Relaxed structures from a DFT study of an N dangling bond (backed by two Si) near the interface of Si3N4 on the polar faces of GaN

They can include metastable forms and reference structures, such as a clean host or a free molecule. Learned potentials proposed many of the starting structures, and made any amorphous part.

A reaction's end (Ga75H22N146Si50, charge +1), relaxed in r2SCAN:
293
Lattice="11.4786 0 0 -0.4415 11.4701 0 -0.2932 -0.2245 23.9293" pbc="T T T"
H 7.242 10.305 0.028
N 10.156 1.232 0.451
N 0.03 6.631 0.546
N 9.18 4.405 0.69
N 1.683 0.435 0.843
N 6.99 1.967 0.799
N 3.836 2.716 0.845
N 0.759 3.567 0.841
N 6.128 4.982 0.769
N 2.164 8.859 0.836
N 10.536 9.638 0.789
N 4.299 11.093 0.788
N 3.054 5.778 0.866
N 8.302 7.357 0.931
N 5.262 8.08 0.899
N 7.415 10.406 1.017
Ga 8.733 2.5 1.259
Ga 9.23 10.973 1.325
Ga 0.401 1.68 1.366
Ga 5.689 3.172 1.416
Ga 10.947 4.876 1.425
Ga 4.748 6.264 1.419
Ga 1.782 7.032 1.37
Ga 10.132 7.843 1.353
Ga 0.839 10.186 1.391
Ga 6.527 0.276 1.454
Ga 3.368 0.903 1.462
Ga 2.58 4.089 1.47
Ga 7.842 5.563 1.465
Ga 3.914 9.339 1.498
Ga 6.995 8.616 1.564
N 0.353 1.745 3.343
N 8.793 2.508 3.276
N 10.964 4.835 3.345
N 10.104 7.85 3.316
N 9.218 10.941 3.304
N 6.53 0.2 3.407
N 3.47 0.951 3.411
N 5.651 3.263 3.375
N 2.567 4.005 3.413
N 7.872 5.552 3.385
N 4.812 6.319 3.389
N 1.689 7.093 3.355
N 3.906 9.367 3.417
N 0.812 10.127 3.366
N 7 8.615 3.468
Ga 1.678 0.454 3.992
Ga 10.088 1.24 3.996
Ga 7.01 1.999 3.964
Ga 3.898 2.738 4.031
Ga 0.799 3.512 4.002
Ga 9.208 4.27 3.987
Ga 6.099 5.033 4.024
Ga 3.021 5.81 3.986
Ga -0.055 6.605 4.019
Ga 8.349 7.338 4.019
Ga 2.118 8.865 4.024
Ga 10.529 9.65 3.979
Ga 7.453 10.43 4.01
Ga 5.226 8.086 4.06
Ga 4.341 11.16 4.059
N 7.005 1.991 5.938
N 9.212 4.278 5.941
N 10.527 9.651 5.942
N 1.684 0.462 5.966
N 10.09 1.228 5.963
N 3.899 2.747 5.984
N 0.805 3.514 5.962
N 6.113 5.037 5.968
N 3.018 5.809 5.952
N -0.069 6.585 5.969
N 8.341 7.347 5.963
N 5.223 8.1 5.995
N 2.127 8.88 5.975
N 7.452 10.418 5.964
N 4.34 11.164 6.005
Ga 6.557 0.213 6.598
Ga 3.443 0.969 6.622
Ga 0.377 1.735 6.626
Ga 8.761 2.497 6.589
Ga 5.67 3.247 6.593
Ga 2.574 4.028 6.6
Ga 10.976 4.793 6.595
Ga 7.882 5.557 6.566
Ga 4.78 6.304 6.599
Ga 1.709 7.09 6.594
Ga 10.101 7.881 6.601
Ga 7.001 8.628 6.575
Ga 3.891 9.375 6.612
Ga 0.807 10.156 6.621
Ga 9.214 10.916 6.61
N 8.757 2.503 8.55
N 5.664 3.241 8.549
N 7.879 5.57 8.509
N 4.785 6.294 8.549
N 1.714 7.095 8.541
N 6.994 8.631 8.522
N 6.545 0.199 8.565
N 3.442 0.972 8.583
N 0.388 1.731 8.607
N 2.575 4.025 8.563
N 10.988 4.795 8.555
N 10.108 7.909 8.556
N 3.89 9.362 8.555
N 0.817 10.156 8.599
N 9.214 10.915 8.576
Ga 9.201 4.305 9.132
Ga -0.055 6.608 9.138
Ga 8.332 7.361 9.118
Ga 5.232 8.088 9.138
Ga 10.085 1.233 9.196
Ga 6.989 1.982 9.187
Ga 3.894 2.756 9.211
Ga 0.833 3.518 9.238
Ga 6.123 5.023 9.15
Ga 3.011 5.807 9.196
Ga 2.133 8.865 9.222
Ga 7.441 10.4 9.18
Ga 4.316 11.146 9.171
Ga 1.707 0.448 9.288
Ga 10.546 9.684 9.277
N 8.343 7.384 11.04
N 10.061 1.25 11.147
N 9.194 4.345 11.075
N 6.136 4.991 11.106
N 3.002 5.809 11.147
N -0.061 6.64 11.067
N 5.244 8.053 11.079
N 4.276 11.099 11.114
N 6.99 1.963 11.165
N 3.892 2.763 11.174
N 0.827 3.532 11.247
N 2.144 8.839 11.185
N 7.431 10.396 11.153
N 1.722 0.438 11.289
N 10.559 9.746 11.318
Ga 10.967 4.873 11.633
Ga 6.478 0.151 11.709
Ga 8.764 2.564 11.693
Ga 7.855 5.637 11.7
Ga 4.793 6.26 11.702
Ga 10.09 7.905 11.727
Ga 6.994 8.594 11.701
Ga 3.93 9.287 11.75
Ga 5.663 3.226 11.768
Ga 1.677 7.059 11.816
Ga 9.13 10.994 11.844
Ga 3.502 0.973 11.853
Ga 0.35 1.719 11.858
Ga 2.604 4.061 11.917
Ga 0.93 10.108 12.014
H 0.186 1.544 13.399
N 6.096 -0.044 13.539
H 3.871 1.153 13.46
N 8.94 2.954 13.58
N 10.795 5.201 13.609
N 8.08 5.779 13.637
N 5.017 6.103 13.6
N 9.993 7.822 13.631
N 6.98 8.286 13.595
N 1.399 7.127 13.746
N 4.054 8.679 13.748
N 5.571 3.134 13.85
N 2.951 4.277 13.794
N 9.021 -0.029 13.935
H 0 4.537 14
Si 9.17 4.585 13.995
N 1.561 9.814 13.967
H 6.547 3.362 14.065
H 4.261 9.618 14.125
Si 8.397 7.435 14.151
Si 5.489 7.612 14.196
Si 4.561 4.647 14.346
Si -0.216 6.856 14.269
H 0.451 2.652 14.434
Si 5.539 1.298 14.529
Si 2.384 8.337 14.488
H 9.319 10.936 14.478
Si 6.94 11.154 14.617
Si 8.832 1.655 14.676
N 0.556 3.395 15.136
N 7.241 1.373 15.242
Si 2.19 3.905 15.262
Si 0.882 10.591 15.258
N 1.496 0.802 15.506
N 10.654 10.632 15.69
N 3.356 2.721 15.84
N 9.186 4.378 15.776
N 4.638 0.437 15.897
N 10.072 1.841 15.909
N 5.687 7.64 15.908
N 8.463 7.855 15.86
N 6.58 10.165 15.934
N -0.413 6.763 16.015
H 8.347 3.879 16.082
N 4.712 4.812 16.081
Si 10.687 3.406 16.193
N 2.794 8.033 16.177
Si -0.123 0.786 16.291
Si 3.004 1.161 16.28
H 9.217 5.235 16.34
N 1.957 5.247 16.395
Si 7.028 8.58 16.45
Si 9.798 7.595 16.909
Si 4.368 7.918 16.906
N 1.283 10.025 16.901
Si 5.259 10.854 16.923
H 6.391 2.002 17.044
Si 4.53 3.319 16.973
Si 3.457 5.38 17.206
Si 0.516 5.761 17.155
Si -0.365 10.193 17.315
N 4.241 9.566 17.535
N 11.071 4.204 17.607
Si 2.505 9.16 17.61
N 5.691 2.342 17.708
H 6.817 6.029 17.833
N 2.583 1.342 17.926
N -0.155 0.317 18.009
N 10.3 8.911 17.951
N 9.397 6.417 18.078
N 4.067 6.685 18.103
N 6.842 0.109 18.174
N 3.495 3.984 18.191
N 7.084 8.755 18.16
H 2.06 0.594 18.356
N 0.607 6.746 18.584
Si 7.925 5.988 18.803
Si 2.671 2.717 18.94
Si 7.363 10.352 18.886
H 8.644 2.154 18.978
N 9.647 2.201 19.117
Si 10.06 3.875 19.069
Si 5.898 1.264 19.155
N 8.352 4.415 19.332
N 2.102 8.842 19.341
Si 10.359 0.674 19.435
Si 10.569 6.505 19.373
N 8.972 10.666 19.507
Si 6.497 8.117 19.729
Si 10.102 9.289 19.66
Si 4.276 6.267 19.832
N 4.971 -0.079 19.956
N 1.296 3.017 19.965
Si 1.605 7.261 19.952
N 3.823 2.282 20.113
N 10.935 4.971 20.069
N 5.426 4.89 20.164
N 2.563 5.849 20.271
N 7.494 6.849 20.251
N 9.891 7.757 20.313
N 4.889 7.913 20.278
N 6.636 9.745 20.324
N 6.407 2.468 20.361
Si 7.106 4.041 20.444
N 2.137 0.311 20.51
Si 1.129 4.643 20.621
N -0.034 9.881 20.605
Si 1.714 10.056 20.593
Si 3.772 0.726 20.805
Si 4.895 3.355 20.76
Si 4.775 9.728 20.814
N 10.986 0.92 21.148
Si 1.126 1.587 21.064
H -0.392 10.693 21.125
Si 8.693 7.361 21.48
H 0.162 8.225 21.523
N 0.7 7.358 21.559
N 3.133 9.871 21.683
Si 7.257 10.088 21.925
N 8.36 0.28 22.151
N 7.36 4.3 22.177
N 0.77 4.823 22.324
N 8.206 8.74 22.319
N 4.514 3.629 22.414
N 9.547 6.017 22.362
N 5.526 10.14 22.411
H 7.561 0.815 22.516
N 4.074 0.934 22.477
Si 9.8 1.251 22.517
N 1.674 2.297 22.541
N 10.118 3.027 22.522
H 5.487 6.114 22.563
Si -0.164 6.232 22.658
Si 8.966 4.389 22.845
Si 0.377 3.347 23.05
Si 5.781 4.719 22.951
Si 4.048 10.823 22.971
Si 3.426 2.4 23.055
H 1.93 8.634 23.744
H 10.174 9.399 23.697
H 7.952 7.285 23.85
H 5.006 7.911 23.808

A reaction's end (Ga75H22N146Si50, charge +1), relaxed in r2SCAN:
293
Lattice="11.4786 0 0 -0.4415 11.4701 0 -0.2932 -0.2245 23.9293" pbc="T T T"
H 7.239 10.306 0.026
N 10.155 1.237 0.446
N 0.026 6.637 0.543
N 9.177 4.41 0.687
N 6.986 1.972 0.792
N 3.833 2.721 0.842
N 0.754 3.574 0.839
N 6.125 4.987 0.765
N 2.163 8.865 0.829
N 10.533 9.643 0.781
N 4.295 11.098 0.785
N 1.68 0.445 0.866
N 3.047 5.783 0.885
N 8.297 7.361 0.927
N 5.259 8.086 0.892
N 7.411 10.41 1.014
Ga 8.729 2.505 1.258
Ga 9.225 10.978 1.322
Ga 0.386 1.693 1.37
Ga 5.69 3.177 1.415
Ga 10.941 4.882 1.424
Ga 4.756 6.272 1.416
Ga 1.769 7.045 1.373
Ga 10.125 7.849 1.352
Ga 0.833 10.183 1.388
Ga 6.526 0.281 1.452
Ga 3.378 0.91 1.466
Ga 2.572 4.081 1.472
Ga 7.841 5.568 1.463
Ga 3.913 9.345 1.497
Ga 6.994 8.621 1.563
N 0.352 1.749 3.34
N 8.791 2.511 3.27
N 10.963 4.84 3.341
N 10.102 7.855 3.31
N 9.216 10.945 3.298
N 6.529 0.204 3.402
N 3.469 0.955 3.409
N 5.65 3.267 3.37
N 2.566 4.012 3.408
N 7.87 5.557 3.381
N 4.808 6.323 3.38
N 1.688 7.097 3.35
N 3.905 9.371 3.412
N 0.811 10.133 3.357
N 6.998 8.619 3.465
Ga 1.677 0.458 3.996
Ga 10.085 1.243 3.996
Ga 7.008 2.003 3.966
Ga 3.898 2.742 4.033
Ga 0.797 3.518 4.004
Ga 9.205 4.274 3.986
Ga 6.098 5.036 4.023
Ga 3.02 5.815 3.99
Ga -0.058 6.61 4.019
Ga 8.347 7.342 4.02
Ga 2.119 8.871 4.024
Ga 10.525 9.655 3.978
Ga 7.452 10.435 4.01
Ga 5.225 8.091 4.061
Ga 4.342 11.164 4.061
N 7.005 1.995 5.934
N 9.213 4.282 5.935
N 3.02 5.813 5.95
N 10.527 9.656 5.936
N 1.685 0.464 5.964
N 10.091 1.231 5.957
N 3.899 2.751 5.98
N 0.808 3.517 5.956
N 6.112 5.04 5.962
N -0.067 6.59 5.963
N 8.341 7.352 5.958
N 5.224 8.102 5.992
N 2.127 8.883 5.97
N 7.452 10.422 5.96
N 4.34 11.167 6.002
Ga 6.558 0.216 6.603
Ga 3.444 0.973 6.625
Ga 0.376 1.738 6.627
Ga 8.761 2.5 6.589
Ga 5.672 3.252 6.595
Ga 2.575 4.031 6.604
Ga 10.977 4.796 6.593
Ga 7.882 5.56 6.566
Ga 4.783 6.307 6.604
Ga 1.711 7.094 6.596
Ga 10.101 7.886 6.602
Ga 7.002 8.632 6.579
Ga 3.893 9.378 6.615
Ga 0.806 10.158 6.624
Ga 9.214 10.919 6.613
N 8.759 2.504 8.54
N 5.667 3.245 8.547
N 10.994 4.798 8.544
N 7.881 5.573 8.503
N 1.72 7.096 8.537
N 6.997 8.635 8.522
N 6.548 0.202 8.564
N 3.445 0.975 8.58
N 0.388 1.734 8.599
N 2.579 4.026 8.562
N 4.79 6.296 8.551
N 10.109 7.913 8.55
N 3.893 9.364 8.554
N 0.817 10.156 8.595
N 9.215 10.918 8.574
Ga 9.206 4.307 9.128
Ga -0.053 6.611 9.135
Ga 8.335 7.362 9.121
Ga 5.236 8.091 9.142
Ga 10.084 1.237 9.2
Ga 6.994 1.986 9.19
Ga 3.899 2.757 9.218
Ga 0.834 3.52 9.239
Ga 6.131 5.024 9.158
Ga 3.015 5.808 9.2
Ga 2.135 8.867 9.223
Ga 7.444 10.404 9.19
Ga 4.319 11.149 9.178
Ga 1.707 0.45 9.285
Ga 10.545 9.687 9.285
N 8.349 7.384 11.037
N 10.062 1.255 11.144
N 9.206 4.346 11.052
N 6.149 4.991 11.112
N -0.054 6.647 11.055
N 5.25 8.053 11.081
N 4.28 11.101 11.116
N 6.994 1.968 11.16
N 3.9 2.763 11.177
N 0.835 3.531 11.238
N 3.012 5.808 11.151
N 2.149 8.84 11.182
N 7.432 10.4 11.159
N 1.719 0.435 11.268
N 10.555 9.75 11.322
Ga 10.971 4.876 11.64
Ga 6.48 0.162 11.714
Ga 8.771 2.578 11.707
Ga 7.883 5.627 11.715
Ga 4.807 6.258 11.702
Ga 10.094 7.904 11.73
Ga 7.004 8.593 11.705
Ga 3.935 9.29 11.746
Ga 5.673 3.225 11.773
Ga 1.679 7.059 11.813
Ga 3.491 0.968 11.866
Ga 0.352 1.718 11.855
Ga 2.607 4.056 11.912
Ga 9.128 11.009 11.87
Ga 0.929 10.112 12.005
H 3.761 1.124 13.447
H 0.209 1.521 13.392
N 6.114 0.002 13.549
N 8.929 2.975 13.569
N 10.838 5.209 13.567
N 8.109 5.78 13.624
N 5.028 6.1 13.606
N 10.003 7.811 13.634
N 6.987 8.283 13.598
N 1.42 7.123 13.744
N 4.063 8.683 13.748
N 2.965 4.278 13.806
N 9.032 -0.001 13.934
N 5.585 3.138 13.881
H 0.02 4.536 13.989
N 1.561 9.811 13.962
H 6.56 3.386 14.094
Si 9.209 4.6 14.105
H 4.271 9.622 14.125
Si 8.401 7.418 14.161
Si 5.5 7.617 14.2
Si -0.202 6.833 14.265
H 0.48 2.64 14.45
Si 4.573 4.648 14.361
Si 2.39 8.342 14.479
H 9.332 10.974 14.483
Si 5.615 1.331 14.577
Si 6.97 11.173 14.621
Si 8.844 1.722 14.714
N 0.577 3.381 15.149
N 7.264 1.37 15.289
Si 2.172 3.917 15.278
Si 0.883 10.589 15.254
N 1.518 0.794 15.511
N 10.659 10.645 15.68
N 9.325 4.431 15.756
N 4.655 0.463 15.898
N 10.091 1.84 15.927
N 3.352 2.745 15.859
N 5.692 7.643 15.914
N 8.464 7.864 15.861
N 6.584 10.171 15.928
N -0.386 6.792 16.019
N 4.661 4.838 16.095
Si 10.627 3.471 16.153
N 2.803 8.034 16.174
Si -0.11 0.804 16.291
Si 3.019 1.167 16.27
H 7.463 4.156 16.331
H 6.751 4.372 16.402
N 1.933 5.26 16.409
Si 7.036 8.587 16.448
Si 9.785 7.554 16.902
Si 4.374 7.923 16.907
N 1.274 10.012 16.895
Si 5.27 10.868 16.914
Si 4.522 3.343 16.995
H 6.408 2.075 17.091
Si 3.421 5.403 17.217
Si 0.476 5.749 17.163
Si -0.38 10.185 17.298
N 4.238 9.579 17.523
N 11.09 4.202 17.624
Si 2.501 9.164 17.605
N 5.657 2.341 17.735
N 2.588 1.344 17.923
H 6.794 6.082 17.865
N 10.288 8.902 17.943
N -0.144 0.306 18.012
N 9.407 6.435 18.121
N 4.053 6.699 18.112
N 6.842 0.117 18.178
N 3.472 3.999 18.203
N 7.079 8.767 18.16
H 1.997 0.617 18.303
H 8.748 2.127 18.635
N 0.602 6.745 18.602
Si 7.929 5.982 18.788
Si 2.66 2.715 18.942
Si 7.364 10.358 18.887
Si 10.044 3.885 19.038
N 9.64 2.202 19.12
Si 5.898 1.262 19.161
N 8.349 4.418 19.34
N 2.106 8.844 19.339
Si 10.358 0.682 19.422
Si 10.563 6.527 19.393
N 8.971 10.672 19.508
Si 10.102 9.299 19.642
Si 6.506 8.12 19.725
Si 4.279 6.275 19.834
Si 1.609 7.265 19.95
N 4.97 -0.077 19.96
N 1.294 3.018 19.974
N 3.812 2.292 20.117
N 10.94 4.974 20.068
N 5.422 4.895 20.163
N 2.565 5.854 20.28
N 7.504 6.855 20.254
N 9.896 7.782 20.344
N 4.896 7.917 20.28
N 6.636 9.75 20.326
N 6.392 2.468 20.37
Si 7.113 4.03 20.44
N 2.136 0.317 20.509
Si 1.135 4.647 20.619
N -0.031 9.885 20.597
Si 1.712 10.062 20.585
Si 3.769 0.733 20.801
Si 4.889 3.363 20.759
Si 4.777 9.729 20.813
N 10.98 0.93 21.141
Si 1.12 1.588 21.062
H -0.395 10.693 21.121
Si 8.683 7.369 21.484
H 0.165 8.234 21.526
N 0.696 7.363 21.559
N 3.129 9.871 21.682
Si 7.252 10.093 21.926
N 8.355 0.283 22.156
N 7.356 4.298 22.176
N 0.769 4.825 22.324
N 8.188 8.739 22.336
N 4.507 3.637 22.415
N 9.547 6.017 22.358
N 5.522 10.143 22.412
H 7.558 0.817 22.527
N 4.07 0.937 22.476
Si 9.795 1.255 22.506
N 1.666 2.293 22.546
N 10.114 3.033 22.52
H 5.486 6.117 22.56
Si -0.168 6.236 22.657
Si 8.961 4.39 22.842
Si 5.781 4.722 22.947
Si 0.369 3.348 23.047
Si 4.044 10.826 22.966
Si 3.424 2.404 23.053
H 1.93 8.638 23.736
H 10.167 9.402 23.69
H 7.945 7.297 23.847
H 5.008 7.92 23.802

A reaction's end (Ga75H22N146Si50, charge +1), relaxed in r2SCAN:
293
Lattice="11.4786 0 0 -0.4415 11.4701 0 -0.2932 -0.2245 23.9293" pbc="T T T"
H 7.241 10.31 0.02
N 10.163 1.232 0.446
N 0.035 6.631 0.541
N 9.188 4.406 0.686
N 1.689 0.434 0.834
N 6.996 1.966 0.79
N 3.845 2.715 0.838
N 0.766 3.566 0.84
N 6.137 4.98 0.761
N 2.17 8.859 0.832
N 10.542 9.638 0.784
N 4.306 11.091 0.784
N 3.06 5.777 0.856
N 8.308 7.358 0.924
N 5.267 8.079 0.893
N 7.42 10.405 1.008
Ga 8.738 2.499 1.26
Ga 9.235 10.972 1.322
Ga 0.408 1.677 1.366
Ga 5.697 3.171 1.414
Ga 10.955 4.874 1.425
Ga 4.753 6.263 1.416
Ga 1.79 7.031 1.369
Ga 10.137 7.845 1.353
Ga 0.845 10.186 1.39
Ga 6.534 0.276 1.453
Ga 3.373 0.902 1.459
Ga 2.59 4.089 1.469
Ga 7.849 5.563 1.463
Ga 3.92 9.338 1.497
Ga 7 8.616 1.56
N 0.358 1.743 3.338
N 8.798 2.507 3.271
N 10.969 4.835 3.341
N 10.108 7.849 3.311
N 9.222 10.94 3.298
N 6.535 0.199 3.402
N 3.474 0.95 3.406
N 5.656 3.262 3.37
N 2.572 4.005 3.408
N 7.877 5.552 3.38
N 4.816 6.318 3.383
N 1.694 7.091 3.35
N 3.911 9.366 3.413
N 0.817 10.127 3.362
N 7.004 8.615 3.462
Ga 1.683 0.452 3.993
Ga 10.093 1.239 3.994
Ga 7.014 1.998 3.964
Ga 3.902 2.737 4.03
Ga 0.805 3.511 4
Ga 9.212 4.27 3.985
Ga 6.103 5.032 4.021
Ga 3.026 5.809 3.986
Ga -0.05 6.605 4.018
Ga 8.353 7.338 4.018
Ga 2.123 8.864 4.023
Ga 10.533 9.65 3.978
Ga 7.457 10.429 4.008
Ga 5.23 8.085 4.058
Ga 4.345 11.16 4.057
N 7.008 1.99 5.933
N 9.215 4.277 5.935
N 3.021 5.808 5.949
N 10.529 9.65 5.938
N 1.687 0.461 5.964
N 10.093 1.227 5.958
N 3.901 2.746 5.979
N 0.809 3.513 5.956
N 6.115 5.036 5.962
N -0.066 6.585 5.964
N 8.344 7.347 5.958
N 5.226 8.098 5.991
N 2.129 8.879 5.971
N 7.455 10.417 5.959
N 4.342 11.163 6
Ga 6.559 0.211 6.597
Ga 3.445 0.968 6.622
Ga 0.38 1.735 6.626
Ga 8.763 2.495 6.586
Ga 5.673 3.247 6.591
Ga 2.576 4.027 6.599
Ga 10.979 4.792 6.591
Ga 7.884 5.556 6.563
Ga 4.783 6.303 6.598
Ga 1.711 7.089 6.595
Ga 10.103 7.881 6.601
Ga 7.004 8.627 6.575
Ga 3.894 9.374 6.611
Ga 0.809 10.155 6.622
Ga 9.216 10.915 6.609
N 8.758 2.501 8.541
N 5.665 3.24 8.544
N 10.99 4.794 8.546
N 7.879 5.569 8.502
N 4.786 6.293 8.546
N 1.715 7.093 8.539
N 6.996 8.63 8.52
N 6.546 0.197 8.56
N 3.443 0.97 8.579
N 0.388 1.732 8.603
N 2.575 4.023 8.56
N 10.109 7.907 8.553
N 3.89 9.36 8.552
N 0.817 10.155 8.597
N 9.214 10.914 8.572
Ga 9.203 4.304 9.127
Ga 6.126 5.022 9.15
Ga -0.055 6.604 9.139
Ga 8.333 7.358 9.118
Ga 5.233 8.086 9.137
Ga 10.085 1.233 9.195
Ga 6.991 1.981 9.183
Ga 3.894 2.755 9.211
Ga 0.831 3.519 9.24
Ga 3.012 5.805 9.196
Ga 2.133 8.863 9.221
Ga 7.442 10.4 9.181
Ga 4.316 11.145 9.171
Ga 1.706 0.448 9.287
Ga 10.546 9.683 9.278
N 8.343 7.38 11.037
N 10.061 1.25 11.141
N 9.194 4.343 11.056
N 6.136 4.989 11.103
N 3.003 5.806 11.144
N -0.062 6.636 11.065
N 5.243 8.051 11.076
N 4.274 11.097 11.112
N 6.988 1.962 11.154
N 3.89 2.761 11.17
N 0.823 3.534 11.244
N 2.142 8.837 11.183
N 7.43 10.395 11.152
N 1.719 0.437 11.284
N 10.555 9.746 11.318
Ga 10.954 4.87 11.649
Ga 6.477 0.154 11.705
Ga 8.763 2.568 11.694
Ga 7.863 5.626 11.705
Ga 4.794 6.255 11.699
Ga 10.09 7.902 11.726
Ga 6.995 8.591 11.697
Ga 3.93 9.285 11.745
Ga 5.664 3.223 11.76
Ga 1.676 7.054 11.813
Ga 9.128 11 11.849
Ga 3.498 0.971 11.855
Ga 0.347 1.72 11.857
Ga 2.6 4.057 11.916
Ga 0.926 10.108 12.007
H 0.191 1.55 13.399
N 6.099 -0.029 13.537
H 3.844 1.145 13.455
N 8.923 2.96 13.558
N 10.788 5.2 13.608
N 8.072 5.774 13.626
N 5.006 6.1 13.6
N 9.994 7.817 13.63
N 6.978 8.281 13.59
N 1.402 7.125 13.743
N 4.054 8.678 13.747
N 5.57 3.132 13.847
N 2.946 4.268 13.796
N 9.021 -0.009 13.936
H -0.008 4.538 14.002
N 1.56 9.815 13.967
H 6.547 3.366 14.059
Si 9.152 4.585 14.073
Si 8.393 7.417 14.136
H 4.263 9.618 14.121
Si 5.49 7.607 14.189
Si 4.558 4.64 14.343
Si -0.216 6.842 14.258
Si 5.554 1.309 14.534
H 0.421 2.674 14.454
Si 2.382 8.338 14.482
H 9.316 10.957 14.478
Si 6.948 11.172 14.614
Si 8.828 1.696 14.69
N 0.539 3.407 15.164
N 7.237 1.377 15.257
Si 2.176 3.896 15.26
Si 0.883 10.599 15.254
N 1.497 0.808 15.508
N 10.658 10.64 15.695
N 3.356 2.723 15.844
N 9.234 4.436 15.775
N 8.471 7.882 15.843
N 4.639 0.441 15.896
N 10.066 1.847 15.933
N 5.695 7.638 15.905
N 6.581 10.172 15.925
N -0.374 6.8 16.023
N 4.726 4.808 16.081
Si 10.614 3.465 16.182
H 8.368 4.067 16.165
N 2.799 8.037 16.176
Si -0.125 0.806 16.29
Si 3.006 1.162 16.277
N 1.974 5.249 16.391
Si 7.031 8.59 16.433
Si 9.828 7.657 16.842
Si 4.374 7.919 16.899
N 1.291 10.033 16.902
Si 5.261 10.857 16.911
H 6.399 2.008 17.04
Si 4.536 3.315 16.971
Si 0.544 5.765 17.144
Si 3.473 5.376 17.198
Si -0.355 10.206 17.312
H 9.452 5.593 17.367
N 4.251 9.566 17.534
N 11.078 4.212 17.63
Si 2.514 9.165 17.601
N 5.698 2.339 17.709
H 6.798 6.022 17.83
N 2.59 1.339 17.927
N 10.309 8.909 17.939
N -0.15 0.316 18.017
N 9.383 6.396 18.028
N 4.077 6.683 18.099
N 6.853 0.107 18.168
N 3.503 3.985 18.193
N 7.099 8.75 18.151
H 2.061 0.593 18.353
N 0.617 6.739 18.585
H 8.721 2.129 18.727
Si 7.862 5.974 18.84
Si 2.677 2.716 18.935
Si 7.371 10.351 18.877
Si 5.909 1.255 19.147
N 9.644 2.184 19.149
Si 10.103 3.84 19.091
N 8.377 4.423 19.33
N 2.108 8.841 19.338
Si 10.367 0.662 19.444
Si 10.613 6.478 19.393
N 8.98 10.652 19.507
Si 10.105 9.282 19.646
Si 6.49 8.132 19.717
Si 4.289 6.263 19.823
N 4.973 -0.081 19.949
Si 1.622 7.262 19.948
N 1.302 3.015 19.966
N 3.822 2.285 20.115
N 10.948 4.957 20.09
N 5.446 4.886 20.152
N 2.575 5.848 20.274
N 7.485 6.861 20.252
N 9.863 7.729 20.251
N 4.891 7.913 20.273
N 6.639 9.751 20.315
N 6.412 2.453 20.358
Si 7.133 4.004 20.446
N 2.14 0.304 20.508
Si 1.158 4.639 20.633
N -0.036 9.86 20.608
Si 1.719 10.051 20.592
Si 4.904 3.355 20.75
Si 3.776 0.727 20.799
Si 4.776 9.731 20.81
N 10.995 0.915 21.148
Si 1.133 1.583 21.065
H -0.396 10.671 21.13
N 0.684 7.348 21.535
Si 8.7 7.357 21.474
H 0.158 8.222 21.503
N 3.137 9.866 21.682
Si 7.265 10.092 21.916
N 8.366 0.28 22.147
N 7.376 4.287 22.171
N 0.784 4.824 22.33
N 8.231 8.748 22.295
N 4.525 3.63 22.405
N 9.553 6.018 22.353
N 5.533 10.136 22.403
H 7.568 0.813 22.516
N 4.083 0.931 22.471
Si 9.807 1.25 22.519
N 1.684 2.297 22.537
N 10.131 3.028 22.516
H 5.511 6.109 22.55
Si -0.158 6.229 22.661
Si 8.978 4.384 22.845
Si 5.793 4.714 22.946
Si 4.056 10.822 22.969
Si 3.437 2.399 23.05
Si 0.389 3.344 23.052
H 1.938 8.637 23.74
H 10.181 9.4 23.692
H 7.958 7.281 23.843
H 5.011 7.91 23.803
